Relaxed structures from a DFT study of interstitial F in amorphous In-Ga-Zn oxide (In:Ga:Zn = 2:1:1)

They can include metastable forms and reference structures, such as a clean host or a free molecule. Learned potentials proposed many of the starting structures, and made any amorphous part.

A periodic cell (FGa18In36O99Zn18, charge -1), relaxed in r2SCAN:
172
Lattice="13.1053 0 0 0 13.1053 0 0 0 13.1053" pbc="T T T"
O 4.894 11.435 0.128
O 2.069 2.122 0.194
O 2.063 5.53 0.324
O 12.31 1.054 0.353
O 8.958 4.354 0.44
Zn 11.596 11.301 0.355
O 6.468 0.572 0.475
In 2.877 10.998 0.477
Ga 0.984 0.647 0.612
In 10.96 4.932 0.609
O 10.186 6.995 0.573
In 8.468 12.958 0.566
Ga 8.903 9.745 0.684
In 7.927 6.29 0.908
In 5.769 2.47 1.032
In 4.169 5.653 1.005
O 7.556 8.437 0.967
O 1.832 9.35 1.272
In 0.973 7.021 1.413
O 10.255 12.306 1.383
O 4.851 8.809 1.652
In 10.935 1.303 1.891
O 12.438 5.736 1.903
O 6.112 5.798 1.926
O 8.862 1.454 1.955
O 12.562 11.274 2.006
In 5.388 12.268 2.035
O 4.397 1.345 2.248
In 2.591 2.601 2.205
O 10.91 3.446 2.292
O 1.526 0.383 2.38
O 12.656 8.274 2.441
O 9.747 9.623 2.371
Ga 0.433 9.848 2.378
O 6.987 10.944 2.494
O 3.535 11.263 2.515
O 6.908 3.117 2.599
O 2.698 7.02 2.622
In 10.649 7.678 2.563
O 3.793 4.291 2.658
O 0.578 2.914 2.755
In 8.904 3.804 2.81
O 9.138 6.012 2.816
In 6.553 8.938 2.873
In 3.242 9.027 2.981
In 10.81 11.359 3.241
Zn 7.661 1.387 3.499
In 12.527 4.39 3.466
O 6.26 0.172 3.721
O 11.576 0.531 3.732
Zn 2.297 12.127 3.733
In 5.819 4.537 3.754
Zn 3.03 5.644 3.904
O 1.482 9.94 3.956
In 0.434 1.208 4.056
Ga 4.61 1.298 4.163
Zn 7.559 11.739 4.192
O 2.718 2.122 4.344
O 4.746 9.18 4.406
O 6.933 7.708 4.468
O 9.378 12.017 4.566
O 8.967 2.115 4.707
O 7.787 4.606 4.742
O 10.319 7.825 4.679
O 4.703 5.869 4.86
In 8.584 6.551 4.891
O 3.907 12.814 4.886
O 5.452 2.691 5.038
O 11.92 10.444 4.956
O 11.445 5.005 5.056
Zn 10.136 0.624 5.151
O 1.673 5.073 5.166
Ga 0.306 9.347 5.282
O 1.118 12.702 5.261
Ga 5.128 7.588 5.38
Zn 4.727 10.972 5.371
O 0.267 7.508 5.521
O 0.225 2.692 5.601
Ga 2.018 3.282 5.612
O 6.602 10.819 5.583
Zn 10.396 9.509 5.697
O 3.077 7.784 6.035
In 8.123 3.207 6.314
In 11.505 6.765 6.297
Ga 1.734 6.564 6.376
In 11.951 3.772 6.702
In 2.878 13.021 6.743
In 12.867 12.128 6.821
O 11.038 0.204 6.865
Zn 4.984 2.443 6.925
O 9.442 6.445 6.867
O 0.746 10.144 6.926
O 3.534 11.036 6.857
O 9.242 10.171 7.035
O 2.92 2.763 7.084
O 5.766 7.394 7.072
Ga 7.466 10.732 7.132
O 10.01 3.207 7.231
O 11.245 8.554 7.386
In 2.647 9.281 7.414
O 6.923 2.054 7.594
O 7.943 12.397 7.75
O 1.148 0.299 7.886
O 4.557 0.629 7.943
O 7.476 4.711 7.887
O 2.377 5.436 7.884
O 12.2 5.488 7.878
Zn 5.718 5.688 7.862
O 1.088 7.752 8.149
Zn 10.697 1.736 8.197
O 4.987 3.945 8.316
In 9.955 12.013 8.264
Zn 6.471 0.308 8.36
Ga 8.95 5.632 8.442
O 12.407 2.742 8.611
Zn 5.552 8.517 8.602
In 9.516 8.75 8.63
O 7.002 9.755 8.611
O 11.961 11.293 8.597
Ga 3.149 3.868 8.669
In 12.723 9.258 8.684
Ga 0.743 1.676 9.053
Zn 6.715 3.312 9.113
O 3.812 9.164 9.107
Ga 1.447 6.303 9.208
O 8.366 7.218 9.337
Zn 3.533 0.675 9.601
O 10.031 0.684 9.633
O 2.353 2.396 9.676
O 5.53 6.708 9.74
O 9.328 10.603 9.796
In 11.793 4.555 9.873
O 9.766 4.857 9.887
O 2.683 12.05 9.977
O 0.673 5.003 10.208
O 11.219 8.56 10.177
Ga 3.729 10.575 10.238
O 0.864 9.814 10.341
O 7.192 13.076 10.414
O 0.156 0.781 10.538
O 3.49 4.604 10.488
In 7.383 10.769 10.53
O 5.357 11.308 10.501
O 2.43 7.123 10.593
Ga 8.521 1.222 10.654
O 7.722 2.865 10.652
Ga 7.1 7.163 10.687
In 0.737 11.899 10.749
Ga 4.1 6.291 10.874
Zn 10.782 10.386 10.983
O 4.413 1.344 11.187
F 11.336 2.979 11.327
O 6.718 8.869 11.281
Ga 1.731 8.612 11.449
In 11.424 0.847 11.505
Zn 8.618 4.368 11.526
O 11.871 11.815 11.63
In 3.208 2.947 11.755
In 5.539 12.907 11.828
O 11.88 5.585 11.944
O 7.598 5.989 11.934
O 3.248 9.646 11.885
Zn 0.838 5.589 12.011
In 11.401 7.705 12.111
O 9.453 0.969 12.215
O 4.647 6.936 12.49
O 0.426 7.771 12.481
O 8.09 11.085 12.71
In 5.403 8.927 12.843
O 10.552 9.608 12.794
O 1.461 12.23 12.768
O 4.64 3.759 13.083

A periodic cell (FGa18In36O99Zn18, charge -1), relaxed in HSE06:
172
Lattice="13.1053 0 0 0 13.1053 0 0 0 13.1053" pbc="T T T"
O 2.1 2.105 0.185
O 12.31 1.09 0.344
O 2.082 5.543 0.284
O 4.424 12.197 0.272
O 6.579 0.666 0.387
O 9.002 4.345 0.373
Zn 11.643 11.302 0.357
In 2.836 10.979 0.52
Ga 0.985 0.657 0.619
In 10.962 4.93 0.612
O 10.195 6.99 0.599
In 8.487 12.931 0.571
Ga 8.924 9.713 0.673
In 7.954 6.192 0.905
In 5.852 2.479 1.05
In 4.153 5.57 0.985
O 7.571 8.379 0.999
O 1.792 9.321 1.305
In 1.002 7.018 1.384
O 10.283 12.292 1.374
O 4.874 9.048 1.548
O 12.532 5.649 1.808
In 10.939 1.297 1.882
O 6.102 5.792 1.883
O 8.886 1.405 1.957
O 12.534 11.202 2.049
In 5.291 12.341 2.107
In 2.62 2.573 2.208
O 4.458 1.425 2.3
O 10.905 3.442 2.302
O 1.534 0.401 2.389
O 12.631 8.195 2.427
O 9.709 9.619 2.376
Ga 0.398 9.777 2.429
O 6.908 11.009 2.494
O 6.982 3.169 2.599
O 2.741 7.019 2.579
In 10.614 7.697 2.569
O 3.503 11.195 2.6
O 3.794 4.284 2.661
O 0.621 2.912 2.774
O 9.147 5.981 2.824
In 3.242 9.021 2.942
In 6.521 9.015 2.89
In 8.97 3.804 2.995
In 10.79 11.349 3.238
In 12.546 4.384 3.413
Zn 7.673 1.397 3.467
O 11.593 0.563 3.72
In 5.83 4.545 3.738
Zn 2.271 12.125 3.744
O 6.263 0.211 3.753
Zn 3.052 5.657 3.89
O 1.455 9.866 3.979
In 0.442 1.221 4.063
Ga 4.613 1.345 4.204
Zn 7.532 11.768 4.205
O 2.734 2.133 4.362
O 6.941 7.737 4.432
O 4.74 9.139 4.361
O 9.365 12.052 4.527
O 8.976 2.171 4.683
O 10.312 7.81 4.67
O 7.779 4.633 4.774
O 4.732 5.888 4.834
In 8.565 6.579 4.88
O 3.91 12.836 4.873
O 11.495 4.98 5.013
O 11.89 10.401 4.955
Zn 10.149 0.643 5.125
O 5.462 2.74 5.052
O 1.722 5.088 5.175
Ga 0.294 9.337 5.32
Zn 4.715 10.955 5.331
O 1.097 12.703 5.263
Ga 5.141 7.593 5.38
O 0.247 2.685 5.614
Ga 2.026 3.295 5.615
O 0.278 7.499 5.569
O 6.589 10.782 5.563
Zn 10.388 9.476 5.736
O 3.1 7.795 6.102
In 8.113 3.218 6.324
In 11.513 6.731 6.268
Ga 1.763 6.565 6.385
In 11.943 3.748 6.67
In 2.877 12.984 6.716
O 11.039 0.201 6.843
O 9.47 6.356 6.792
O 3.497 11.008 6.788
In 12.859 12.137 6.832
Zn 4.966 2.475 6.936
O 0.739 10.156 6.943
O 2.923 2.806 7.096
O 5.786 7.417 7.07
O 9.172 10.074 7.062
Ga 7.431 10.723 7.13
O 10.011 3.18 7.199
O 11.249 8.504 7.393
In 2.636 9.295 7.464
O 6.907 2.071 7.575
O 7.965 12.416 7.622
O 12.179 5.451 7.84
O 1.173 0.269 7.891
O 4.549 0.604 7.887
O 7.476 4.705 7.894
O 2.373 5.464 7.905
Zn 5.735 5.702 7.862
Zn 10.701 1.718 8.19
O 1.088 7.791 8.194
In 9.917 12.005 8.233
Zn 6.491 0.309 8.287
O 4.978 3.971 8.337
Ga 8.977 5.61 8.384
O 11.873 11.248 8.511
O 12.409 2.724 8.586
Zn 5.523 8.535 8.601
Ga 3.137 3.886 8.682
In 9.587 8.747 8.677
In 12.713 9.272 8.677
O 6.803 9.947 8.652
Ga 0.736 1.656 9.043
Zn 6.695 3.301 9.121
O 3.819 9.266 9.142
Ga 1.464 6.339 9.23
O 8.366 7.22 9.224
Zn 3.529 0.715 9.545
O 10.001 0.646 9.593
O 2.322 2.406 9.67
O 5.529 6.725 9.739
In 11.8 4.548 9.832
O 9.787 4.881 9.846
O 9.292 10.591 9.793
O 2.766 12.088 10.085
O 0.647 5.053 10.198
O 11.215 8.563 10.192
O 0.82 9.848 10.332
O 7.131 13.03 10.338
Ga 3.77 10.586 10.381
O 0.137 0.736 10.505
O 3.464 4.609 10.505
Ga 8.493 1.155 10.623
O 7.758 2.824 10.613
Ga 7.163 7.094 10.61
O 2.458 7.166 10.59
In 7.366 10.757 10.582
In 0.792 11.903 10.824
Ga 4.096 6.289 10.866
O 4.529 1.479 11.009
Zn 10.757 10.396 10.991
O 5.379 11.115 11.028
F 11.331 2.943 11.251
O 6.886 8.777 11.281
Ga 1.693 8.636 11.437
In 11.421 0.819 11.497
Zn 8.656 4.329 11.49
O 11.868 11.805 11.621
In 3.25 2.925 11.748
In 5.501 13.029 11.837
O 11.847 5.579 11.933
O 7.614 5.957 11.903
O 3.133 9.686 11.939
Zn 0.793 5.575 12.021
In 11.399 7.69 12.12
O 9.447 0.877 12.162
O 4.672 6.856 12.497
O 0.41 7.762 12.462
O 10.56 9.584 12.794
O 8.085 11.047 12.753
In 5.679 8.637 12.894
O 1.331 12.172 12.853
O 4.661 3.704 13.101
